Relaxed structures: Pm-3m NiAl(111) on Fm-3m Ir(111)

4 cells of NiAl(111) on 9 of Ir(111), with [1-10] along [10-1]; the film is strained by +0.6% and +0.6% in the plane and +0.0% along its normal. The learned potential PET-MAD placed the film on the substrate, for up to three pairs of terminations. DFT then relaxed up to 6 Å on each side of the interface, with the rest of the substrate held and the rest of the film rigid, and the same atoms of each slab alone.

The interface (28 Al, 54 Ir and 28 Ni atoms), relaxed in r2SCAN+rVV10:
110
Lattice="8.1302 0 0 -4.0651 7.0409 0 0 0 38.4" pbc="T T F"
Ir 1.359 0.781 7.544
Ir 4.069 0.781 7.544
Ir 6.779 0.781 7.544
Ir 0.004 3.128 7.544
Ir 2.714 3.128 7.544
Ir 5.424 3.128 7.544
Ir -1.351 5.475 7.544
Ir 1.359 5.475 7.544
Ir 4.069 5.475 7.544
Ir 0.003 1.563 9.709
Ir 2.713 1.563 9.709
Ir 5.423 1.563 9.709
Ir -1.352 3.91 9.709
Ir 1.358 3.91 9.709
Ir 4.068 3.91 9.709
Ir -2.707 6.257 9.709
Ir 0.003 6.257 9.709
Ir 2.713 6.257 9.709
Ir 0 0 11.91
Ir 2.71 0 11.91
Ir 5.42 0 11.91
Ir -1.355 2.347 11.91
Ir 1.355 2.347 11.91
Ir 4.065 2.347 11.91
Ir -2.71 4.694 11.91
Ir 0 4.694 11.91
Ir 2.71 4.694 11.91
Ir 4.066 0.784 14.132
Ir 6.79 0.781 14.13
Ir 0.008 3.117 14.13
Ir 2.718 3.113 14.128
Ir 5.429 3.124 14.126
Ir -1.356 5.474 14.132
Ir 1.362 5.472 14.111
Ir 4.083 5.477 14.128
Ir 1.361 0.779 14.173
Ir 5.42 1.572 16.326
Ir -1.362 3.908 16.325
Ir 1.362 3.896 16.308
Ir 4.071 3.908 16.328
Ir -0.016 6.267 16.309
Ir 2.726 6.26 16.308
Ir -0.01 1.57 16.401
Ir 2.719 1.565 16.401
Ir -2.706 6.251 16.401
Ir 0.027 4.716 18.44
Ir 2.655 4.726 18.442
Ir 1.349 7.005 18.439
Ir 2.705 0.002 18.595
Ir 8.112 0.005 18.594
Ir 1.341 2.359 18.597
Ir 4.083 2.368 18.631
Ir 6.733 2.37 18.636
Ir 5.41 4.667 18.633
Ni 5.396 1.034 20.53
Ni -0.907 4.192 20.53
Ni 3.591 4.182 20.527
Ni 1.331 0.789 20.557
Al 1.35 5.477 20.692
Al -0.618 1.917 21.012
Al 3.289 1.911 20.999
Al -2.722 5.575 21.003
Ni 1.351 3.171 21.884
Ni -0.654 6.633 21.892
Ni 3.346 6.625 21.885
Ni 5.411 3.13 22.014
Al 1.348 0.782 22.821
Al 5.418 0.762 22.802
Al -0.665 4.308 22.803
Al 3.369 4.309 22.804
Ni 1.351 5.474 23.472
Ni -0.699 1.963 23.571
Ni 3.399 1.959 23.561
Ni -2.712 5.458 23.563
Al 1.346 3.139 24.38
Al 5.412 3.129 24.423
Al -0.677 6.645 24.382
Al 3.371 6.646 24.381
Ni 1.342 0.785 25.199
Ni 5.405 0.781 25.217
Ni -0.688 4.31 25.217
Ni 3.371 4.307 25.22
Al -0.683 1.954 26.033
Al 3.382 1.954 26.033
Al -2.716 5.475 26.033
Al 1.349 5.475 26.033
Ni 1.35 3.128 26.871
Ni 5.415 3.128 26.871
Ni -0.683 6.648 26.871
Ni 3.382 6.648 26.871
Al 1.35 0.781 27.681
Al 5.415 0.781 27.681
Al -0.683 4.301 27.681
Al 3.382 4.301 27.681
Ni -0.685 1.953 28.471
Ni 3.38 1.953 28.471
Ni -2.718 5.474 28.471
Ni 1.347 5.474 28.471
Al 1.348 3.128 29.41
Al 5.413 3.128 29.41
Al -0.685 6.648 29.41
Al 3.381 6.648 29.41
Ni 1.35 0.781 30.097
Ni 5.415 0.781 30.097
Ni -0.683 4.302 30.097
Ni 3.382 4.302 30.097
Al -0.685 1.955 30.896
Al 3.381 1.955 30.896
Al -2.717 5.475 30.896
Al 1.348 5.475 30.896

The strained slab of Pm-3m NiAl(111) alone (28 Al and 28 Ni atoms), relaxed in r2SCAN+rVV10:
56
Lattice="8.1302 0 0 -4.0651 7.0409 0 0 0 24" pbc="T T F"
Ni 1.347 0.783 6.826
Ni 5.412 0.783 6.826
Ni -0.686 4.303 6.826
Ni 3.38 4.303 6.826
Al -0.686 1.957 7.326
Al 3.379 1.956 7.326
Al -2.719 5.477 7.326
Al 1.346 5.477 7.326
Ni 1.341 3.133 8.141
Ni 5.406 3.133 8.141
Ni -0.691 6.653 8.141
Ni 3.374 6.653 8.141
Al 1.348 0.781 9.081
Al 5.413 0.781 9.081
Al -0.685 4.302 9.081
Al 3.381 4.302 9.081
Ni -0.679 1.952 9.851
Ni 3.385 1.952 9.851
Ni -2.712 5.472 9.851
Ni 1.353 5.472 9.85
Al 1.349 3.128 10.652
Al 5.414 3.128 10.652
Al -0.684 6.648 10.652
Al 3.381 6.648 10.652
Ni 1.344 0.783 11.493
Ni 5.409 0.783 11.493
Ni -0.689 4.304 11.493
Ni 3.377 4.304 11.493
Al -0.684 1.954 12.31
Al 3.381 1.954 12.31
Al -2.717 5.475 12.31
Al 1.348 5.475 12.31
Ni 1.349 3.128 13.148
Ni 5.413 3.128 13.148
Ni -0.684 6.648 13.148
Ni 3.381 6.648 13.148
Al 1.349 0.781 13.959
Al 5.414 0.781 13.959
Al -0.684 4.301 13.959
Al 3.381 4.301 13.959
Ni -0.686 1.953 14.748
Ni 3.379 1.953 14.748
Ni -2.719 5.474 14.748
Ni 1.346 5.474 14.748
Al 1.347 3.128 15.688
Al 5.412 3.128 15.688
Al -0.686 6.648 15.688
Al 3.379 6.648 15.688
Ni 1.349 0.781 16.374
Ni 5.414 0.781 16.374
Ni -0.684 4.302 16.374
Ni 3.381 4.302 16.374
Al -0.686 1.955 17.173
Al 3.379 1.955 17.173
Al -2.718 5.475 17.173
Al 1.347 5.475 17.173

The strained slab of Pm-3m NiAl(111) alone (28 Al and 28 Ni atoms), relaxed in r2SCAN+rVV10:
56
Lattice="8.1302 0 0 -4.0651 7.0409 0 0 0 24" pbc="T T F"
Al 0.703 1.952 6.813
Al 4.768 1.952 6.813
Al -1.33 5.472 6.813
Al 2.736 5.472 6.813
Ni -1.344 3.134 7.645
Ni 2.721 3.134 7.645
Ni -3.377 6.654 7.645
Ni 0.688 6.654 7.645
Al 2.716 0.789 8.297
Al 6.781 0.789 8.298
Al 0.683 4.31 8.297
Al 4.748 4.31 8.297
Ni 0.685 1.961 9.229
Ni 4.75 1.961 9.229
Ni -1.348 5.482 9.229
Ni 2.717 5.482 9.229
Al -1.351 3.136 10.036
Al 2.714 3.136 10.036
Al -3.384 6.657 10.036
Al 0.682 6.657 10.036
Ni 2.706 0.794 10.829
Ni 6.771 0.794 10.83
Ni 0.673 4.314 10.829
Ni 4.738 4.314 10.829
Al 0.676 1.966 11.686
Al 4.741 1.966 11.686
Al -1.356 5.486 11.686
Al 2.709 5.486 11.686
Ni -1.351 3.137 12.493
Ni 2.714 3.137 12.493
Ni -3.383 6.657 12.493
Ni 0.682 6.657 12.493
Al 2.713 0.789 13.345
Al 6.778 0.789 13.345
Al 0.68 4.31 13.345
Al 4.745 4.31 13.345
Ni 0.68 1.962 14.133
Ni 4.745 1.962 14.133
Ni -1.353 5.482 14.133
Ni 2.712 5.482 14.133
Al -1.353 3.136 14.923
Al 2.712 3.136 14.923
Al -3.385 6.657 14.923
Al 0.68 6.657 14.923
Ni 2.713 0.789 15.84
Ni 6.778 0.789 15.84
Ni 0.681 4.31 15.84
Ni 4.746 4.31 15.84
Al 0.68 1.963 16.666
Al 4.745 1.963 16.666
Al -1.352 5.483 16.666
Al 2.713 5.483 16.666
Ni -1.351 3.135 17.173
Ni 2.714 3.135 17.173
Ni -3.384 6.656 17.173
Ni 0.681 6.656 17.173
